Relaxed point defects in Al3PS5Cu2Cd (P-4)

Each is one defect in a periodic cell, named by the atoms that it adds and removes. Nearby atoms may have rearranged, and its site needn't be the most stable one. Unless it was free, the lattice is the bulk crystal's, which may come from another functional.

Al in place of one S atom (Al25Cd8Cu16P8S39, charge -2, atomic moments summing to 0.5 μB), loosely relaxed in r2SCAN:
96
Lattice="7.624 7.624 0 -7.624 7.624 0 0 0 16.3333" pbc="T T T"
Al -1.94 1.949 0.021
Al -5.684 5.684 0.01
Al 1.941 5.666 0.009
Al -1.929 9.572 0.033
S -3.799 5.719 1.282
P -0.033 5.71 1.314
S 3.822 5.692 1.287
S -3.813 9.538 1.309
S 3.801 9.539 1.295
P -0.035 13.337 1.315
P 0.017 1.913 1.352
P 0.049 9.537 1.352
Cu -3.815 3.821 2.59
Cu -3.779 7.623 2.609
Cu 3.81 7.612 2.568
Cu -3.774 11.43 2.634
Al -0.043 3.824 2.721
Al 0.028 7.603 2.704
Al 7.583 7.614 2.707
Al 0.031 11.457 2.718
S 1.865 3.864 3.887
S -5.757 7.575 3.883
S -1.851 7.624 3.907
S 1.939 7.565 3.939
S 5.677 7.645 3.946
S -1.845 11.434 3.919
S -1.948 3.792 3.956
S 1.939 11.497 3.952
Cu 1.508 1.906 5.083
Cu -1.915 5.732 5.242
Cu 1.912 9.526 5.169
Al 5.616 9.53 5.236
Cu -1.908 13.335 5.24
Al 1.924 5.687 5.264
Al -5.699 5.752 5.268
Al -1.89 9.525 5.296
Al -4.146 9.55 6.238
S -0.229 1.913 6.546
S 3.787 5.603 6.509
S 0.043 5.697 6.515
S -3.838 5.823 6.521
S 0.072 9.538 6.501
S 3.763 9.537 6.503
S 0.045 13.35 6.518
Cd -3.795 3.894 8.118
Cd 3.832 7.54 8.085
Cd -0.049 7.644 8.133
Cd 0.129 3.806 8.187
Cd -7.489 7.633 8.163
Cd -0.054 11.416 8.162
Cd -3.732 8.04 8.256
Cd -3.758 11.017 8.294
S -1.881 3.824 9.814
S 5.744 7.588 9.769
S 1.923 7.665 9.776
S 1.919 11.419 9.822
S -1.833 7.546 9.908
S -5.716 7.629 9.926
S -1.838 11.482 9.947
S 1.893 3.836 9.974
Al 1.921 9.525 11.033
Al 1.862 1.905 11.108
Al -1.867 5.674 11.097
Al 5.753 5.764 11.085
Cu 5.725 9.503 11.079
Cu 1.906 5.816 11.161
Cu -1.871 9.5 11.154
Cu 1.907 13.309 11.159
S 3.788 9.544 12.346
S -0.006 1.929 12.411
S -3.756 5.692 12.38
S -0.015 5.684 12.431
S 3.868 5.723 12.375
S -3.846 9.546 12.363
S 0.081 9.544 12.392
S -0.027 13.341 12.424
Al 0 0.013 13.625
Al -3.805 7.631 13.57
Al 0.011 7.626 13.607
Al 3.819 7.638 13.579
Cu -3.808 11.437 13.719
Cu 3.812 11.424 13.725
Cu 0.001 3.802 13.796
Cu 0.004 11.434 13.766
S -1.93 3.8 15.037
S 1.933 3.808 15.035
P -5.698 7.606 14.966
P 1.927 7.599 14.967
P -1.913 7.666 14.957
P 5.704 7.652 14.975
S -1.92 11.411 15.024
S 1.925 11.448 15.03
Al -1.955 5.702 16.289
Al 5.665 5.674 16.293
Al -5.663 9.556 16.325
Al 1.955 9.562 16.304

Al in place of one Cu atom (Al25Cd8Cu15P8S40, charge +2), loosely relaxed in r2SCAN:
96
Lattice="7.624 7.624 0 -7.624 7.624 0 0 0 16.3333" pbc="T T T"
Al -1.928 9.574 0.005
P 0.024 1.914 1.323
S -3.805 5.718 1.31
S 3.817 5.693 1.311
S -3.824 9.536 1.288
S 3.799 9.538 1.306
P -0.013 5.708 1.359
P 0.032 9.537 1.364
P -0.014 13.339 1.36
Cu -3.813 3.814 2.594
Cu -3.793 7.638 2.576
Cu 3.811 7.619 2.573
Cu -3.776 11.413 2.587
Al -0.059 3.799 2.678
Al 0.009 7.623 2.709
Al 7.562 7.639 2.662
Al 0.008 11.438 2.722
S -1.921 3.795 3.961
S 1.918 3.8 3.975
S -5.708 7.634 3.967
S -1.919 7.643 3.95
S 1.926 7.584 3.958
S 5.701 7.64 3.954
S -1.915 11.417 3.961
S 1.923 11.479 3.964
Al 1.895 1.905 5.232
Cu -1.892 5.724 5.234
Al -1.862 9.528 5.189
Cu 1.897 9.53 5.241
Al 5.703 9.529 5.188
Cu -1.893 13.341 5.236
Al 1.896 5.764 5.296
Al 1.896 13.295 5.3
S 0.022 1.912 6.502
S -3.828 5.723 6.49
S 0.024 5.694 6.523
S 3.793 5.696 6.488
S -3.835 9.536 6.465
S -0.056 9.536 6.517
S 3.871 9.537 6.48
S 0.024 13.348 6.523
Cd 3.808 7.631 8.15
Cd 3.801 3.892 8.242
Cd -3.824 7.547 8.215
Cd 0.008 7.629 8.176
Cd 0.006 11.428 8.202
Cd 3.81 11.426 8.18
Cd 0.013 15.179 8.234
Cd 0.014 3.881 8.259
S -1.917 3.825 9.838
S -1.903 7.599 9.802
S 5.704 7.6 9.8
S -5.711 7.664 9.834
S 1.917 7.657 9.798
S 1.915 11.421 9.837
S -1.904 11.451 9.84
S 1.912 3.792 9.872
Cu -5.718 5.727 11.134
Al -1.901 5.725 11.08
Al 5.72 5.727 11.081
Cu 1.903 5.753 11.132
Al -5.715 9.526 11.118
Cu -1.897 9.513 11.128
Al 1.908 9.525 11.078
Cu 5.718 9.512 11.127
S 0.023 1.922 12.375
S -3.775 5.703 12.356
S -0.031 5.703 12.368
S 3.845 5.702 12.356
S -3.83 9.545 12.367
S 0.036 9.546 12.368
S 3.782 9.546 12.359
S -0.032 13.324 12.365
Al -3.808 7.62 13.584
Al 0.003 7.625 13.597
Al 3.815 7.623 13.577
Al 7.62 7.619 13.597
Cu -3.811 3.813 13.728
Cu -0.003 3.814 13.749
Cu 3.815 3.815 13.732
Cu -0.001 11.436 13.747
S -1.916 3.811 15.026
S 1.915 3.827 15.019
P -5.712 7.592 14.957
P -1.91 7.649 14.964
P 1.919 7.605 14.958
P 5.709 7.642 14.965
S -1.914 11.428 15.028
S 1.916 11.444 15.021
Al -1.952 5.691 16.302
Al 1.948 5.679 16.329
Al 5.669 5.682 16.303
Al -5.662 9.561 16.27
Al 1.954 9.564 16.299
Al 5.661 9.575 16.322
Al 1.948 13.295 16.331

Al in place of one Cd atom (Al25Cd7Cu16P8S40, charge +1), relaxed in r2SCAN:
96
Lattice="7.624 7.624 0 -7.624 7.624 0 0 0 16.3333" pbc="T T T"
Al -1.946 1.96 0.02
Al 1.942 5.67 0.015
Al -1.94 9.577 0.015
Al 1.949 13.287 0.02
S -3.798 5.695 1.321
S 3.819 5.695 1.315
S -3.817 9.553 1.315
S 3.801 9.552 1.322
P 0.029 1.917 1.355
P -0.024 5.702 1.371
P 0.027 9.544 1.37
P -0.026 13.329 1.354
Cu -3.812 7.626 2.592
Cu 3.814 7.621 2.592
Cu -3.812 3.812 2.669
Al 0.007 3.801 2.749
Cu 3.812 3.812 2.661
Al -7.622 7.623 2.706
Al 0.001 7.623 2.726
Al -0.005 11.446 2.748
S -1.886 3.749 4.019
S 1.901 3.796 4.018
S -5.718 7.614 3.97
S 1.919 7.589 3.968
S 5.721 7.633 3.969
S -1.917 7.658 3.968
S -1.9 11.45 4.017
S 1.888 11.498 4.021
Cu -1.893 5.722 5.238
Cu 1.893 9.524 5.238
Cu 1.845 1.868 5.314
Al 1.895 5.707 5.252
Al -5.733 5.766 5.275
Al -1.893 9.54 5.252
Al 5.735 9.481 5.274
Cu -1.844 13.378 5.313
S -3.841 5.704 6.484
S 0.032 5.691 6.533
S 3.786 5.71 6.494
S -3.784 9.538 6.493
S 3.842 9.543 6.484
S -0.031 9.556 6.534
S -0.052 1.756 6.714
S 0.053 13.491 6.713
Cd -3.786 7.613 8.114
Cd 3.785 7.635 8.114
Al 0 0 8.162
Cd -3.811 3.812 8.166
Cd 0.013 3.84 8.221
Cd 3.813 3.812 8.162
Cd 0.001 7.623 8.163
Cd -0.013 11.408 8.222
S 5.871 7.575 9.612
S -5.87 7.671 9.613
S -1.915 3.833 9.835
S 1.923 3.786 9.845
S -1.929 7.595 9.792
S 1.929 7.652 9.793
S 1.917 11.413 9.835
S -1.922 11.461 9.846
Al 1.859 1.888 11.046
Cu -5.751 5.777 11.045
Cu 5.752 9.469 11.043
Al -1.857 13.359 11.046
Al -1.913 5.729 11.069
Cu 1.902 5.733 11.114
Cu -1.9 9.512 11.115
Al 1.916 9.518 11.07
S -3.818 5.723 12.31
S 3.878 5.737 12.305
S -3.877 9.509 12.305
S 3.821 9.524 12.311
S 0.015 1.904 12.355
S -0.037 5.703 12.358
S 0.039 9.543 12.359
S -0.013 13.344 12.355
Al 0 0 13.621
Al -3.821 7.617 13.58
Al 0.001 7.623 13.599
Al 3.823 7.629 13.579
Cu -3.812 3.812 13.681
Cu -0.001 3.809 13.748
Cu 3.812 3.811 13.67
Cu 0.001 11.438 13.747
S -1.928 3.806 15.014
S 1.93 3.824 15.007
P -5.706 7.597 14.976
P -1.919 7.647 14.959
P 1.921 7.599 14.96
P 5.707 7.649 14.976
S -1.929 11.423 15.007
S 1.928 11.441 15.013
Al -1.952 5.682 16.312
Al 5.664 5.675 16.308
Al -5.662 9.572 16.308
Al 1.955 9.565 16.312

One Cu vacancy (Al48Cd16Cu31P16S80, charge -1), relaxed in r2SCAN:
191
Lattice="15.2479 0 0 0 15.2479 0 0 0 16.3333" pbc="T T T"
Al 5.676 1.951 0.031
Al 13.329 1.952 0.038
Al 1.933 5.67 0.034
Al 9.562 5.669 0.022
Al 5.688 9.574 0.021
Al 13.311 9.573 0.018
Al 1.932 13.3 0.032
Al 9.562 13.304 0.021
S 3.8 1.915 1.316
S 11.428 1.913 1.297
S 3.825 5.704 1.302
S 11.447 5.71 1.298
S 3.801 9.537 1.293
S 11.424 9.537 1.296
S 3.825 13.34 1.298
S 11.447 13.336 1.297
P 0.038 1.912 1.389
P 7.649 1.914 1.365
P 7.596 5.711 1.364
P 15.213 5.699 1.371
P 0.023 9.54 1.364
P 7.656 9.539 1.363
P 7.596 13.334 1.363
P 15.21 13.346 1.366
Cu 11.449 0.002 2.593
Cu 3.777 3.814 2.644
Cu 11.45 3.81 2.606
Cu 3.806 7.621 2.586
Cu 11.438 7.623 2.59
Cu 3.805 11.439 2.599
Cu 11.437 11.437 2.602
Cu 3.777 15.246 2.621
Al 7.618 0.001 2.734
Al 7.619 3.812 2.749
Al 0.007 7.62 2.726
Al 7.621 7.624 2.73
Al 0.007 11.444 2.741
Al 7.62 11.437 2.745
Al 0.036 3.815 2.784
Al 0.035 15.243 2.77
S 5.708 0.04 3.967
S 13.33 0.036 3.964
S 1.914 3.833 4.004
S 5.709 3.777 3.974
S 9.548 3.842 3.961
S 13.33 3.781 3.97
S 1.918 7.605 3.962
S 9.542 7.592 3.962
S 5.702 7.654 3.963
S 13.333 7.656 3.96
S 1.919 11.45 3.968
S 5.7 11.411 3.968
S 13.331 11.408 3.965
S 9.542 11.466 3.966
S 1.916 15.222 3.992
S 9.546 15.215 3.956
Cu 9.509 1.902 5.223
Al 1.899 5.698 5.223
Cu 5.739 5.715 5.234
Cu 13.378 5.715 5.232
Cu 1.873 9.525 5.237
Cu 9.501 9.527 5.232
Al 1.897 13.359 5.22
Cu 5.738 13.355 5.234
Cu 13.377 13.353 5.232
Al 5.714 1.909 5.291
Al 13.365 1.909 5.278
Al 9.527 5.712 5.256
Al 5.719 9.533 5.255
Al 13.349 9.533 5.254
Al 9.526 13.344 5.256
S 3.828 1.918 6.459
S 7.609 1.914 6.529
S 11.445 1.914 6.483
S 15.225 1.916 6.488
S 0.047 5.712 6.531
S 3.787 5.712 6.484
S 7.666 5.705 6.533
S 11.42 5.706 6.488
S 3.83 9.539 6.493
S 7.582 9.54 6.534
S 11.453 9.539 6.489
S 15.202 9.539 6.543
S 0.047 13.331 6.53
S 3.785 13.333 6.482
S 7.665 13.337 6.533
S 11.42 13.338 6.488
Cd 0.005 0.048 8.112
Cd 3.808 0.046 8.09
Cd 11.447 0.01 8.134
Cd 0.004 3.763 8.145
Cd 3.81 3.768 8.123
Cd 3.806 7.608 8.131
Cd 11.441 7.62 8.132
Cd 7.616 0.009 8.165
Cd 7.616 3.801 8.196
Cd 11.447 3.801 8.164
Cd 0.004 7.608 8.164
Cd 7.62 7.619 8.164
Cd 7.62 11.442 8.196
Cd 11.441 11.441 8.164
Cd 0.003 11.453 8.196
Cd 3.806 11.454 8.162
S 1.913 0.046 9.774
S 9.54 0.044 9.794
S 1.913 3.787 9.82
S 5.698 3.833 9.835
S 9.54 3.793 9.838
S 13.351 3.832 9.832
S 5.706 7.583 9.799
S 13.335 7.584 9.801
S 1.915 7.661 9.806
S 9.54 7.667 9.796
S 9.539 11.418 9.842
S 5.707 11.453 9.845
S 13.335 11.454 9.847
S 5.695 15.204 9.787
S 13.351 15.205 9.785
S 1.914 11.422 9.851
Al 1.906 1.899 11.054
Cu 5.717 1.876 11.091
Al 9.534 1.902 11.072
Cu 13.352 1.876 11.09
Cu 1.902 5.727 11.093
Al 5.713 5.719 11.071
Cu 9.528 5.745 11.101
Al 13.345 5.718 11.07
Al 1.908 9.525 11.075
Cu 5.718 9.502 11.104
Al 9.532 9.525 11.075
Cu 13.349 9.502 11.105
Cu 1.902 13.389 11.092
Al 5.712 13.352 11.069
Cu 9.527 13.374 11.101
Al 13.345 13.354 11.069
S 0.034 1.919 12.362
S 3.78 1.92 12.354
S 7.653 1.918 12.361
S 11.413 1.918 12.358
S 3.838 5.7 12.363
S 7.592 5.704 12.365
S 11.467 5.702 12.36
S 15.22 5.701 12.368
S 0.034 9.544 12.374
S 3.782 9.546 12.368
S 7.654 9.545 12.368
S 11.408 9.545 12.364
S 3.837 13.333 12.362
S 7.591 13.332 12.364
S 11.467 13.331 12.359
S 15.22 13.334 12.368
Al 0.006 0.006 13.602
Al 3.806 0.006 13.585
Al 7.621 0.003 13.6
Al 11.442 0.002 13.587
Al 0.001 7.621 13.601
Al 3.811 7.621 13.585
Al 7.624 7.622 13.598
Al 11.436 7.622 13.583
Cu 0.005 3.806 13.745
Cu 3.807 3.805 13.731
Cu 7.621 3.809 13.742
Cu 11.44 3.808 13.73
Cu 0.002 11.443 13.745
Cu 3.81 11.443 13.732
Cu 7.622 11.441 13.743
Cu 11.436 11.441 13.73
P 5.705 0.034 14.964
P 13.34 0.038 14.967
S 1.914 3.822 15.039
S 5.709 3.799 15.032
S 9.537 3.82 15.027
S 13.338 3.796 15.033
P 1.915 7.59 14.968
P 9.537 7.591 14.965
P 13.333 7.649 14.964
P 5.711 7.651 14.965
S 1.913 11.449 15.035
S 5.712 11.427 15.032
S 13.334 11.426 15.03
S 9.536 11.451 15.031
P 1.915 15.221 14.974
P 9.539 15.224 14.961
Al 1.95 1.938 16.327
Al 9.574 1.938 16.313
Al 5.671 5.684 16.312
Al 13.301 5.683 16.31
Al 1.946 9.561 16.308
Al 9.575 9.561 16.303
Al 5.671 13.316 16.309
Al 13.299 13.316 16.306
